Relaxed structures: I4/mcm Cr5B3(112) on P63/mmc Li3As(10-10)

2 cells of Cr5B3(112) on 3 of Li3As(10-10), with [1-10] along [0001]; the film is strained by +4.6% and +1.4% in the plane and −1.0% along its normal. The learned potential PET-MAD placed the film on the substrate, for up to three pairs of terminations. DFT then relaxed up to 6 Å on each side of the interface, with the rest of the substrate held and the rest of the film rigid, and the same atoms of each slab alone.

The interface (36 As, 48 B, 80 Cr and 108 Li atoms), relaxed in r2SCAN+rVV10:
272
Lattice="0 7.748 0 -13.0349 0 0 0 0 48" pbc="T T F"
Li -13.028 5.811 7.029
Li -8.683 5.811 7.029
Li -4.338 5.811 7.029
Li -10.86 0.576 8.336
Li -6.515 0.576 8.336
Li -2.17 0.576 8.336
Li -10.865 3.29 8.336
Li -6.52 3.29 8.336
Li -2.175 3.29 8.336
As -10.857 5.806 8.276
As -6.512 5.806 8.276
As -2.167 5.806 8.276
As -13.033 1.934 9.352
As -8.688 1.934 9.352
As -4.343 1.934 9.352
Li -8.693 4.53 9.493
Li -4.348 4.53 9.493
Li -0.004 4.53 9.493
Li -13.032 7.086 9.497
Li -8.687 7.086 9.497
Li -4.342 7.086 9.497
Li -10.862 1.93 10.699
Li -6.517 1.93 10.699
Li -2.172 1.93 10.699
Li -10.861 5.807 10.75
Li -6.516 5.807 10.75
Li -2.171 5.807 10.75
Li -8.692 0.654 11.96
Li -4.347 0.654 11.96
Li -0.002 0.654 11.96
Li -8.691 3.219 11.958
Li -4.346 3.219 11.958
Li -0.001 3.219 11.958
As -13.033 5.811 11.985
As -8.688 5.811 11.985
As -4.343 5.811 11.985
As -10.862 1.937 13.203
As -6.517 1.937 13.203
As -2.172 1.937 13.203
Li -10.862 4.527 13.203
Li -6.517 4.527 13.203
Li -2.172 4.527 13.203
Li -10.862 7.095 13.203
Li -6.517 7.095 13.203
Li -2.172 7.095 13.203
Li -8.69 1.937 14.457
Li -4.345 1.937 14.457
Li 0 1.937 14.457
Li -8.69 5.811 14.457
Li -4.345 5.811 14.457
Li 0 5.811 14.457
Li -10.862 0.653 15.711
Li -6.517 0.653 15.711
Li -2.172 0.653 15.711
Li -10.862 3.221 15.711
Li -6.517 3.221 15.711
Li -2.172 3.221 15.711
As -10.862 5.811 15.711
As -6.517 5.811 15.711
As -2.172 5.811 15.711
As -8.69 1.937 16.966
As -4.345 1.937 16.966
As 0 1.937 16.966
Li -8.69 4.527 16.966
Li -4.345 4.527 16.966
Li 0 4.527 16.966
Li -8.69 7.095 16.966
Li -4.345 7.095 16.966
Li 0 7.095 16.966
Li -10.862 1.937 18.22
Li -6.517 1.937 18.22
Li -2.172 1.937 18.22
Li -10.862 5.811 18.22
Li -6.517 5.811 18.22
Li -2.172 5.811 18.22
Li -8.69 0.653 19.474
Li -4.345 0.653 19.474
Li 0 0.653 19.474
Li -8.69 3.221 19.474
Li -4.345 3.221 19.474
Li 0 3.221 19.474
As -8.69 5.811 19.474
As -4.345 5.811 19.474
As 0 5.811 19.474
As -10.862 1.937 20.728
As -6.517 1.937 20.728
As -2.172 1.937 20.728
Li -10.862 4.527 20.728
Li -6.517 4.527 20.728
Li -2.172 4.527 20.728
Li -10.862 7.095 20.728
Li -6.517 7.095 20.728
Li -2.172 7.095 20.728
Li -8.69 1.937 21.983
Li -4.345 1.937 21.983
Li 0 1.937 21.983
Li -8.69 5.811 21.983
Li -4.345 5.811 21.983
Li 0 5.811 21.983
Li -10.862 0.653 23.237
Li -6.517 0.653 23.237
Li -2.172 0.653 23.237
Li -10.862 3.221 23.237
Li -6.517 3.221 23.237
Li -2.172 3.221 23.237
As -10.862 5.811 23.237
As -6.517 5.811 23.237
As -2.172 5.811 23.237
Li -13.007 7.094 24.271
Li -8.692 7.103 24.327
Li -4.372 7.071 24.344
As -4.397 1.949 24.407
As -12.98 1.864 24.459
As -8.732 1.89 24.491
Li -4.343 4.542 24.505
Li -8.71 4.467 24.684
Li -13.013 4.417 24.791
Li -2.181 2.067 25.521
Li -2.118 6.107 25.648
Li -6.583 2.11 25.662
Li -6.561 6.056 25.825
Li -10.833 2.211 25.869
Li -10.874 6.146 25.964
Li -4.505 0.605 26.631
As -4.318 5.844 26.783
Li -0.03 0.865 26.925
Li -8.555 0.611 27.033
Li -4.467 3.196 26.982
As -8.628 5.769 27.319
As -0.097 5.79 27.413
Li -8.583 3.246 27.526
Li -2.354 4.491 27.58
As -2.398 2.027 27.843
Li -2.225 7.23 27.963
As -6.426 1.775 28.084
Li -6.377 4.401 28.176
Li -10.789 4.633 28.174
Li -0.103 3.302 28.327
As -10.585 2.034 28.471
Li -6.561 7.191 28.962
Li -10.213 7.281 28.976
Li -4.155 0.908 29.171
Li -4.037 5.912 29.176
Li -12.806 7.386 29.311
Cr -8.286 1.55 29.87
Cr -8.345 5.436 29.869
Cr -1.655 1.511 29.991
Cr -1.602 5.394 29.97
Cr -2.942 3.478 30.27
Cr -9.614 3.446 30.37
Cr -5.826 2.218 30.499
B -0.784 3.447 30.504
B -7.47 3.534 30.455
Cr -12.158 2.097 30.571
Cr -12.187 4.845 30.624
Cr -5.745 4.806 30.668
B -6.855 6.48 31.146
B -6.845 0.503 31.191
B -10.131 5.502 31.227
Cr -2.297 7.33 31.221
B -0.272 0.474 31.255
B -3.614 1.49 31.292
B -3.581 5.444 31.256
B -0.278 6.474 31.26
Cr -8.828 7.348 31.26
B -10.105 1.437 31.352
Cr -4.833 7.341 31.536
Cr -11.315 7.337 31.591
B -12.799 3.457 32.032
B -6.361 3.459 32.057
Cr -8.064 2.139 32.154
Cr -1.502 2.135 32.185
Cr -8.084 4.814 32.19
Cr -1.516 4.797 32.17
Cr -10.547 3.462 32.403
Cr -4.03 3.465 32.352
Cr -12.152 1.527 32.815
Cr -5.637 1.524 32.758
Cr -12.163 5.394 32.803
Cr -5.686 5.407 32.786
Cr -0.676 7.339 33.218
Cr -7.208 7.351 33.18
Cr -3.227 0.934 33.43
Cr -3.23 6.001 33.432
Cr -9.741 0.935 33.467
Cr -9.74 6.003 33.451
B -11.5 7.335 33.616
B -4.984 7.339 33.589
Cr -12.963 3.472 34.182
Cr -6.455 3.465 34.178
B -7.678 1.528 34.288
B -1.164 1.529 34.306
B -10.94 2.557 34.307
B -4.43 2.556 34.282
B -10.942 4.382 34.302
B -4.428 4.376 34.277
B -7.677 5.412 34.296
B -1.167 5.404 34.3
Cr -8.92 3.469 34.425
Cr -2.408 3.465 34.416
B -10.371 7.342 35.004
B -3.853 7.342 35.004
Cr -12.124 0.924 35.165
Cr -5.607 0.924 35.165
Cr -12.123 6.01 35.166
Cr -5.606 6.01 35.166
Cr -8.155 7.343 35.367
Cr -1.637 7.343 35.367
Cr -9.713 1.531 35.788
Cr -3.195 1.531 35.788
Cr -9.711 5.406 35.788
Cr -3.194 5.406 35.788
Cr -11.269 3.468 36.21
Cr -4.752 3.468 36.21
Cr -7.301 2.138 36.41
Cr -0.783 2.138 36.41
Cr -7.3 4.799 36.41
Cr -0.782 4.799 36.41
B -9.062 3.468 36.561
B -2.545 3.468 36.561
Cr -10.524 7.343 37.146
Cr -4.007 7.343 37.146
B -8.5 0.51 37.278
B -1.983 0.51 37.278
B -11.771 1.521 37.315
B -5.254 1.521 37.315
B -11.768 5.415 37.315
B -5.25 5.415 37.315
B -8.501 6.426 37.277
B -1.983 6.426 37.277
Cr -13.001 7.342 37.388
Cr -6.483 7.342 37.388
B -7.932 3.468 37.966
B -1.415 3.468 37.966
Cr -9.704 2.144 38.119
Cr -3.187 2.144 38.119
Cr -9.705 4.79 38.12
Cr -3.188 4.79 38.12
Cr -12.241 3.47 38.357
Cr -5.723 3.47 38.357
Cr -7.306 1.535 38.814
Cr -0.788 1.535 38.814
Cr -7.305 5.403 38.81
Cr -0.788 5.403 38.81
Cr -8.951 7.343 39.197
Cr -2.434 7.343 39.197
Cr -11.388 0.998 39.544
Cr -4.871 0.998 39.544
Cr -11.389 5.94 39.547
Cr -4.872 5.94 39.547
B -6.598 7.342 39.474
B -0.081 7.342 39.474
Cr -8.092 3.469 40.044
Cr -1.575 3.469 40.044
Cr -10.617 3.47 40.075
Cr -4.099 3.47 40.075
B -9.256 1.594 40.199
B -2.739 1.594 40.199
B -9.255 5.345 40.198
B -2.738 5.345 40.198
B -12.631 2.601 40.334
B -6.114 2.601 40.334
B -12.632 4.335 40.334
B -6.115 4.335 40.334
Cr -7.327 0.886 40.915
Cr -0.81 0.886 40.915
Cr -7.326 6.049 40.916
Cr -0.808 6.049 40.916
B -12.162 7.343 40.933
B -5.644 7.343 40.933
Cr -9.924 7.343 41.005
Cr -3.407 7.343 41.005

The strained slab of I4/mcm Cr5B3(112) alone (48 B and 80 Cr atoms), relaxed in r2SCAN+rVV10:
128
Lattice="0 7.748 0 -13.0349 0 0 0 0 24" pbc="T T F"
Cr -8.311 1.492 6.485
Cr -1.794 1.492 6.485
Cr -8.311 5.445 6.485
Cr -1.794 5.445 6.485
B -7.384 3.469 6.905
B -0.866 3.469 6.905
Cr -9.613 3.469 6.974
Cr -3.095 3.469 6.974
Cr -12.187 2.126 7.108
Cr -5.67 2.126 7.108
Cr -12.187 4.811 7.108
Cr -5.669 4.811 7.108
B -6.821 0.463 7.598
B -0.303 0.463 7.598
B -6.821 6.474 7.598
B -0.303 6.474 7.598
B -10.153 1.429 7.715
B -3.636 1.429 7.715
B -10.153 5.508 7.715
B -3.636 5.508 7.715
Cr -8.85 7.343 7.768
Cr -2.333 7.342 7.768
Cr -11.355 7.342 7.98
Cr -4.837 7.342 7.98
B -12.866 3.469 8.501
B -6.348 3.469 8.501
Cr -8.075 2.117 8.613
Cr -1.557 2.117 8.613
Cr -8.074 4.82 8.613
Cr -1.557 4.82 8.613
Cr -10.531 3.469 8.868
Cr -4.014 3.469 8.868
Cr -12.195 1.537 9.237
Cr -5.677 1.537 9.237
Cr -12.195 5.4 9.237
Cr -5.677 5.4 9.237
Cr -7.218 7.343 9.642
Cr -0.701 7.343 9.642
Cr -9.768 0.929 9.918
Cr -3.251 0.929 9.918
Cr -9.768 6.008 9.918
Cr -3.251 6.008 9.918
B -11.53 7.342 10.053
B -5.012 7.342 10.053
Cr -12.997 3.469 10.649
Cr -6.48 3.469 10.649
B -7.706 1.527 10.756
B -1.189 1.527 10.756
B -10.976 2.553 10.763
B -4.459 2.553 10.763
B -10.976 4.384 10.763
B -4.458 4.384 10.763
B -7.706 5.41 10.757
B -1.189 5.41 10.757
Cr -8.943 3.469 10.896
Cr -2.426 3.469 10.896
B -10.399 7.342 11.467
B -3.881 7.342 11.467
Cr -12.152 0.925 11.629
Cr -5.635 0.925 11.629
Cr -12.151 6.011 11.629
Cr -5.634 6.011 11.629
Cr -8.182 7.344 11.831
Cr -1.665 7.344 11.831
Cr -9.741 1.531 12.252
Cr -3.223 1.531 12.252
Cr -9.739 5.406 12.251
Cr -3.222 5.406 12.251
Cr -11.297 3.468 12.673
Cr -4.78 3.468 12.673
Cr -7.329 2.139 12.873
Cr -0.811 2.139 12.873
Cr -7.327 4.8 12.873
Cr -0.81 4.8 12.873
B -9.09 3.469 13.025
B -2.573 3.469 13.025
Cr -10.552 7.343 13.609
Cr -4.035 7.343 13.609
B -8.528 0.511 13.741
B -2.011 0.511 13.741
B -8.529 6.427 13.741
B -2.011 6.427 13.741
B -11.799 1.522 13.778
B -5.282 1.522 13.778
B -11.796 5.416 13.778
B -5.278 5.416 13.778
Cr -13.029 7.342 13.851
Cr -6.511 7.342 13.851
B -7.96 3.469 14.429
B -1.443 3.469 14.429
Cr -9.732 2.144 14.583
Cr -3.215 2.144 14.583
Cr -9.733 4.79 14.583
Cr -3.216 4.79 14.583
Cr -12.269 3.471 14.82
Cr -5.751 3.471 14.82
Cr -7.334 1.536 15.277
Cr -0.817 1.536 15.277
Cr -7.333 5.403 15.274
Cr -0.816 5.403 15.274
Cr -8.979 7.344 15.66
Cr -2.462 7.344 15.66
B -6.626 7.343 15.938
B -0.109 7.343 15.938
Cr -11.416 0.998 16.008
Cr -4.899 0.998 16.008
Cr -11.417 5.941 16.01
Cr -4.9 5.941 16.01
Cr -10.645 3.471 16.539
Cr -8.12 3.47 16.507
Cr -4.127 3.471 16.539
Cr -1.603 3.47 16.507
B -9.284 1.594 16.663
B -2.767 1.594 16.663
B -9.283 5.346 16.661
B -2.766 5.346 16.661
B -12.659 2.602 16.797
B -6.142 2.602 16.797
B -12.66 4.336 16.798
B -6.143 4.336 16.798
Cr -7.355 0.887 17.379
Cr -0.838 0.887 17.379
Cr -7.354 6.05 17.379
Cr -0.836 6.05 17.379
B -12.19 7.344 17.396
B -5.673 7.344 17.396
Cr -9.952 7.344 17.468
Cr -3.435 7.344 17.468

The interface (36 As, 48 B, 80 Cr and 108 Li atoms), relaxed in r2SCAN+rVV10:
272
Lattice="0 7.748 0 -13.0349 0 0 0 0 48" pbc="T T F"
Li -13.028 5.811 7.095
Li -8.683 5.811 7.095
Li -4.338 5.811 7.095
As -10.857 5.806 8.343
As -6.512 5.806 8.343
As -2.167 5.806 8.343
Li -10.86 0.576 8.402
Li -6.515 0.576 8.402
Li -2.17 0.576 8.402
Li -10.865 3.29 8.402
Li -6.52 3.29 8.402
Li -2.175 3.29 8.402
As -13.033 1.934 9.419
As -8.688 1.934 9.419
As -4.343 1.934 9.419
Li -8.693 4.53 9.559
Li -4.348 4.53 9.559
Li -0.004 4.53 9.559
Li -13.032 7.086 9.563
Li -8.687 7.086 9.563
Li -4.342 7.086 9.563
Li -10.862 1.93 10.765
Li -6.517 1.93 10.765
Li -2.172 1.93 10.765
Li -10.861 5.807 10.817
Li -6.516 5.807 10.817
Li -2.171 5.807 10.817
Li -8.692 0.654 12.026
Li -4.347 0.654 12.026
Li -0.002 0.654 12.026
Li -8.691 3.219 12.024
Li -4.346 3.219 12.024
Li -0.001 3.219 12.024
As -13.033 5.811 12.052
As -8.688 5.811 12.052
As -4.343 5.811 12.052
As -10.862 1.937 13.269
As -6.517 1.937 13.269
As -2.172 1.937 13.269
Li -10.862 4.527 13.269
Li -6.517 4.527 13.269
Li -2.172 4.527 13.269
Li -10.862 7.095 13.269
Li -6.517 7.095 13.269
Li -2.172 7.095 13.269
Li -8.69 1.937 14.523
Li -4.345 1.937 14.523
Li 0 1.937 14.523
Li -8.69 5.811 14.523
Li -4.345 5.811 14.523
Li 0 5.811 14.523
Li -10.862 0.653 15.777
Li -6.517 0.653 15.777
Li -2.172 0.653 15.777
Li -10.862 3.221 15.777
Li -6.517 3.221 15.777
Li -2.172 3.221 15.777
As -10.862 5.811 15.777
As -6.517 5.811 15.777
As -2.172 5.811 15.777
As -8.69 1.937 17.032
As -4.345 1.937 17.032
As 0 1.937 17.032
Li -8.69 4.527 17.032
Li -4.345 4.527 17.032
Li 0 4.527 17.032
Li -8.69 7.095 17.032
Li -4.345 7.095 17.032
Li 0 7.095 17.032
Li -10.862 1.937 18.286
Li -6.517 1.937 18.286
Li -2.172 1.937 18.286
Li -10.862 5.811 18.286
Li -6.517 5.811 18.286
Li -2.172 5.811 18.286
Li -8.69 0.653 19.54
Li -4.345 0.653 19.54
Li 0 0.653 19.54
Li -8.69 3.221 19.54
Li -4.345 3.221 19.54
Li 0 3.221 19.54
As -8.69 5.811 19.54
As -4.345 5.811 19.54
As 0 5.811 19.54
As -10.862 1.937 20.795
As -6.517 1.937 20.795
As -2.172 1.937 20.795
Li -10.862 4.527 20.795
Li -6.517 4.527 20.795
Li -2.172 4.527 20.795
Li -10.862 7.095 20.795
Li -6.517 7.095 20.795
Li -2.172 7.095 20.795
Li -8.69 1.937 22.049
Li -4.345 1.937 22.049
Li 0 1.937 22.049
Li -8.69 5.811 22.049
Li -4.345 5.811 22.049
Li 0 5.811 22.049
Li -10.862 0.653 23.303
Li -6.517 0.653 23.303
Li -2.172 0.653 23.303
Li -10.862 3.221 23.303
Li -6.517 3.221 23.303
Li -2.172 3.221 23.303
As -10.862 5.811 23.303
As -6.517 5.811 23.303
As -2.172 5.811 23.303
Li -8.721 7.068 24.413
Li -0.021 7.068 24.43
As -8.688 1.941 24.547
As -0.031 1.917 24.51
Li -8.672 4.538 24.542
Li -4.351 7.1 24.456
As -4.327 1.932 24.646
Li -0.017 4.493 24.671
Li -4.424 4.508 24.787
Li -10.929 5.969 25.67
Li -10.931 2.05 25.763
Li -2.079 2.228 25.902
Li -2.203 6.021 25.886
Li -6.536 6.209 25.875
Li -6.553 1.939 25.953
As -8.809 5.833 26.741
Li -8.865 0.622 26.772
Li -13.002 0.675 26.796
Li -4.19 0.761 26.944
As -12.973 5.841 27.009
Li -8.852 3.236 27.09
As -4.415 5.985 27.316
Li -0.021 3.404 27.544
Li -6.383 4.242 27.791
Li -3.831 3.412 27.873
Li -10.796 4.432 27.875
As -10.972 1.532 28.229
Li -10.919 6.781 28.165
Li -1.936 5.322 28.355
As -1.624 1.942 28.722
As -7.356 2.026 28.662
Li -7.884 5.83 28.841
Li -5.923 7.685 28.867
Li -2.93 7.582 29.023
Li -0.12 7.566 29.069
Li -8.925 0.126 29.169
B -10.456 3.871 29.91
B -3.861 3.868 29.944
Cr -12.263 2.653 30.042
Cr -5.599 2.725 30.135
Cr -12.281 5.003 30.11
Cr -5.543 5.105 30.127
Cr -8.277 3.784 30.25
Cr -1.736 3.805 30.312
Cr -9.924 1.941 30.569
Cr -3.429 1.896 30.561
Cr -9.97 5.736 30.674
Cr -3.386 5.728 30.712
Cr -11.333 7.687 31.022
Cr -7.411 1.285 31.203
Cr -0.918 1.294 31.25
Cr -4.805 7.715 31.15
Cr -7.381 6.323 31.267
Cr -0.903 6.321 31.285
B -9.138 7.688 31.252
B -2.626 7.685 31.254
B -11.861 1.903 32.033
Cr -10.598 3.813 32.013
B -5.341 1.916 32.101
B -8.592 2.906 32.065
B -2.084 2.9 32.091
Cr -4.055 3.82 32.061
B -8.592 4.735 32.081
B -2.079 4.733 32.135
B -5.325 5.746 32.126
B -11.849 5.76 32.083
Cr -6.567 3.825 32.242
Cr -0.054 3.839 32.264
B -8.043 7.705 32.753
B -1.526 7.707 32.771
Cr -9.785 1.291 32.909
Cr -3.264 1.28 32.94
Cr -9.781 6.367 32.931
Cr -3.263 6.377 32.965
Cr -12.308 7.708 33.132
Cr -5.804 7.714 33.159
Cr -7.38 1.882 33.558
Cr -0.868 1.885 33.578
Cr -7.381 5.771 33.569
Cr -0.869 5.771 33.586
Cr -8.931 3.825 33.993
Cr -2.401 3.818 34.02
Cr -11.494 2.486 34.184
Cr -4.977 2.495 34.206
Cr -11.493 5.16 34.204
Cr -4.975 5.153 34.219
B -6.731 3.823 34.363
B -0.204 3.826 34.37
Cr -8.175 7.702 34.926
Cr -1.649 7.702 34.931
B -12.676 0.864 35.068
B -6.158 0.864 35.068
B -9.417 1.888 35.065
B -2.9 1.888 35.065
B -9.416 5.763 35.065
B -2.899 5.763 35.065
B -12.676 6.787 35.067
B -6.158 6.787 35.067
Cr -10.66 7.699 35.2
Cr -4.143 7.699 35.2
B -12.108 3.825 35.775
B -5.59 3.825 35.775
Cr -7.343 2.493 35.937
Cr -0.825 2.493 35.937
Cr -7.343 5.155 35.937
Cr -0.826 5.155 35.937
Cr -9.892 3.826 36.139
Cr -3.374 3.826 36.139
Cr -11.451 1.898 36.537
Cr -4.933 1.898 36.537
Cr -11.45 5.754 36.536
Cr -4.933 5.754 36.536
Cr -6.532 7.7 36.962
Cr -0.015 7.7 36.962
Cr -9.051 1.311 37.196
Cr -2.534 1.311 37.196
Cr -9.05 6.34 37.196
Cr -2.533 6.34 37.196
B -10.791 7.699 37.298
B -4.274 7.699 37.298
Cr -12.285 3.826 37.921
Cr -5.768 3.826 37.921
B -7.008 1.907 38.051
B -0.49 1.907 38.051
B -10.246 2.917 38.079
B -3.729 2.917 38.079
B -10.246 4.733 38.079
B -3.728 4.733 38.079
B -7.012 5.744 38.053
B -0.494 5.744 38.053
Cr -8.23 3.825 38.163
Cr -1.712 3.825 38.163
B -9.668 7.699 38.714
B -3.151 7.699 38.714
Cr -11.492 1.259 38.806
Cr -4.974 1.259 38.806
Cr -11.489 6.387 38.804
Cr -4.972 6.387 38.804
Cr -7.463 7.702 39.029
Cr -0.945 7.702 39.029
Cr -9.095 1.923 39.733
Cr -2.577 1.923 39.733
Cr -9.093 5.731 39.734
Cr -2.576 5.731 39.734
Cr -10.703 3.827 39.977
Cr -4.186 3.827 39.977
Cr -6.668 2.453 40.166
Cr -0.15 2.453 40.166
Cr -6.668 5.199 40.166
Cr -0.15 5.199 40.166
B -8.333 3.826 40.297
B -1.815 3.826 40.297
Cr -9.842 7.702 40.749
Cr -3.325 7.702 40.749
B -11.105 1.776 40.791
B -4.587 1.776 40.791
B -11.104 5.884 40.79
B -4.587 5.884 40.79
Cr -12.353 7.703 40.862
Cr -5.836 7.703 40.862
B -7.791 0.796 40.995
B -1.274 0.796 40.995
B -7.792 6.86 40.995
B -1.275 6.86 40.995

The strained slab of I4/mcm Cr5B3(112) alone (48 B and 80 Cr atoms), relaxed in r2SCAN+rVV10:
128
Lattice="0 7.748 0 -13.0349 0 0 0 0 25.6" pbc="T T F"
B -10.521 3.839 7.193
B -4.003 3.839 7.193
Cr -12.361 2.727 7.572
Cr -5.844 2.727 7.573
Cr -12.36 4.952 7.573
Cr -5.843 4.952 7.573
Cr -8.355 3.838 7.654
Cr -1.838 3.839 7.654
Cr -10.039 1.935 8.068
Cr -3.522 1.935 8.068
Cr -10.04 5.744 8.069
Cr -3.522 5.744 8.069
Cr -11.481 7.713 8.471
Cr -4.963 7.713 8.471
B -9.236 7.713 8.562
B -2.719 7.713 8.562
Cr -7.519 1.331 8.674
Cr -1.002 1.331 8.674
Cr -7.519 6.347 8.674
Cr -1.001 6.347 8.674
Cr -10.71 3.839 9.393
Cr -4.193 3.839 9.393
B -11.967 1.917 9.494
B -5.45 1.917 9.494
B -8.713 2.929 9.472
B -2.196 2.929 9.472
B -8.713 4.749 9.472
B -2.195 4.749 9.472
B -11.967 5.762 9.494
B -5.449 5.762 9.494
Cr -6.688 3.839 9.644
Cr -0.17 3.839 9.644
B -8.165 7.713 10.159
B -1.647 7.713 10.159
Cr -9.906 1.284 10.32
Cr -3.389 1.284 10.32
Cr -9.906 6.395 10.319
Cr -3.389 6.395 10.319
Cr -12.425 7.713 10.538
Cr -5.907 7.713 10.538
Cr -7.519 1.899 10.979
Cr -1.002 1.899 10.979
Cr -7.519 5.779 10.979
Cr -1.002 5.779 10.979
Cr -9.054 3.839 11.391
Cr -2.536 3.839 11.391
Cr -11.614 2.506 11.597
Cr -5.097 2.506 11.597
Cr -11.614 5.172 11.596
Cr -5.097 5.172 11.596
B -6.846 3.839 11.764
B -0.329 3.839 11.764
Cr -8.29 7.713 12.326
Cr -1.772 7.713 12.326
B -12.799 0.878 12.462
B -6.281 0.878 12.462
B -9.54 1.902 12.46
B -3.023 1.902 12.46
B -9.539 5.777 12.46
B -3.022 5.777 12.46
B -12.799 6.801 12.461
B -6.281 6.801 12.461
Cr -10.783 7.713 12.595
Cr -4.266 7.713 12.595
B -12.231 3.839 13.17
B -5.713 3.839 13.17
Cr -7.466 2.507 13.332
Cr -0.948 2.507 13.332
Cr -7.467 5.169 13.331
Cr -0.949 5.169 13.331
Cr -10.015 3.84 13.533
Cr -3.497 3.84 13.533
Cr -11.574 1.912 13.932
Cr -5.056 1.912 13.932
Cr -11.573 5.768 13.931
Cr -5.056 5.768 13.931
Cr -6.656 7.714 14.357
Cr -0.138 7.714 14.357
Cr -9.174 1.325 14.591
Cr -2.657 1.325 14.591
Cr -9.173 6.354 14.59
Cr -2.656 6.354 14.59
B -10.914 7.713 14.693
B -4.397 7.713 14.693
Cr -12.408 3.84 15.316
Cr -5.891 3.84 15.316
B -7.131 1.921 15.445
B -0.613 1.921 15.445
B -7.135 5.758 15.447
B -0.617 5.758 15.447
B -10.369 2.931 15.474
B -3.852 2.931 15.474
B -10.369 4.747 15.474
B -3.851 4.747 15.474
Cr -8.353 3.838 15.557
Cr -1.835 3.838 15.557
B -9.791 7.713 16.109
B -3.274 7.713 16.109
Cr -11.615 1.273 16.201
Cr -5.097 1.273 16.201
Cr -11.613 6.401 16.198
Cr -5.095 6.401 16.198
Cr -7.586 7.716 16.424
Cr -1.068 7.716 16.424
Cr -9.218 1.937 17.128
Cr -2.7 1.937 17.128
Cr -9.216 5.745 17.129
Cr -2.699 5.745 17.129
Cr -10.826 3.841 17.372
Cr -4.309 3.841 17.372
Cr -6.791 2.467 17.561
Cr -0.273 2.467 17.561
Cr -6.791 5.213 17.561
Cr -0.273 5.213 17.561
B -8.456 3.84 17.692
B -1.938 3.84 17.692
Cr -9.966 7.716 18.143
Cr -3.448 7.716 18.143
B -11.228 1.79 18.186
B -4.71 1.79 18.186
B -11.227 5.898 18.184
B -4.71 5.898 18.184
Cr -12.476 7.717 18.256
Cr -5.959 7.717 18.256
B -7.914 0.81 18.39
B -1.397 0.81 18.39
B -7.915 6.874 18.39
B -1.398 6.874 18.39
